Tetragonal HfCo6Sn from first principles

HfCo6Sn was derived from HfRh6Sn (P4/mmm; itself a constructed crystal) by replacing Rh by Co.

We optimised the atoms and lattice with plane-wave PBEsol in Quantum ESPRESSO, keeping the symmetry. For comparison we relaxed it with the machine-learned potential PET-OMat-S, r2SCAN (VASP) and mBEEF (VASP).

Computing times, on virtual CPUs of a shared Intel Xeon server
Method | k-points | One run
PBEsol (Quantum ESPRESSO) | 9×9×5 | 2.4 min on 16 CPUs
r2SCAN (VASP) | 9×9×5 | not given
mBEEF (VASP) | 9×9×5 | not given
PET-OMat-S | n/a | under 1 s on 1 CPU
One run is the wall time to compute the 8-atom cell from scratch, at fixed geometry with those k-points, plus any analysis of its bands, orbitals and charges, which differs between methods.

mBEEF is a meta-GGA that was fitted to molecules, solids and adsorption together. The density of states is a broadened average over interpolated bands, and can be 20% or more from the value at the Fermi level itself. The spins were started parallel, and another order may lie lower.

The crystal is tetragonal, P4/mmm (No. 123), with a = 3.684 Å, c = 7.299 Å. Its sites are Co 1c (1/2, 1/2, 0), 1d (1/2, 1/2, 1/2), 4i (0, 1/2, 0.251); Sn 1b (0, 0, 1/2); Hf 1a (0, 0, 0).

Property | Method and value
Formation energy (eV/atom) | PBEsol gives −0.043, PET-OMat-S gives −0.055
Spin moment per atom (μB) | PBEsol gives 0.72, r2SCAN gives 1.03, mBEEF gives 1.02
Volume per atom (Å³) | PBEsol gives 12.38, PET-OMat-S gives 12.92
Bulk modulus (GPa) | PET-OMat-S gives 149
Density of states at E_F (states/eV per atom) | PBEsol gives 1.40, r2SCAN gives 0.66, mBEEF gives 0.69

It has no band gap in PBEsol, and the states at the Fermi level are mainly Co d. All-electron LDA in the program FLEUR disagrees on the spin moment per atom, giving 0.39 μB. The hybrid HSE06 in the program VASP has no result, as it failed a test of convergence.

At 0 K, PET-OMat-S finds a vibration that is very soft or unstable.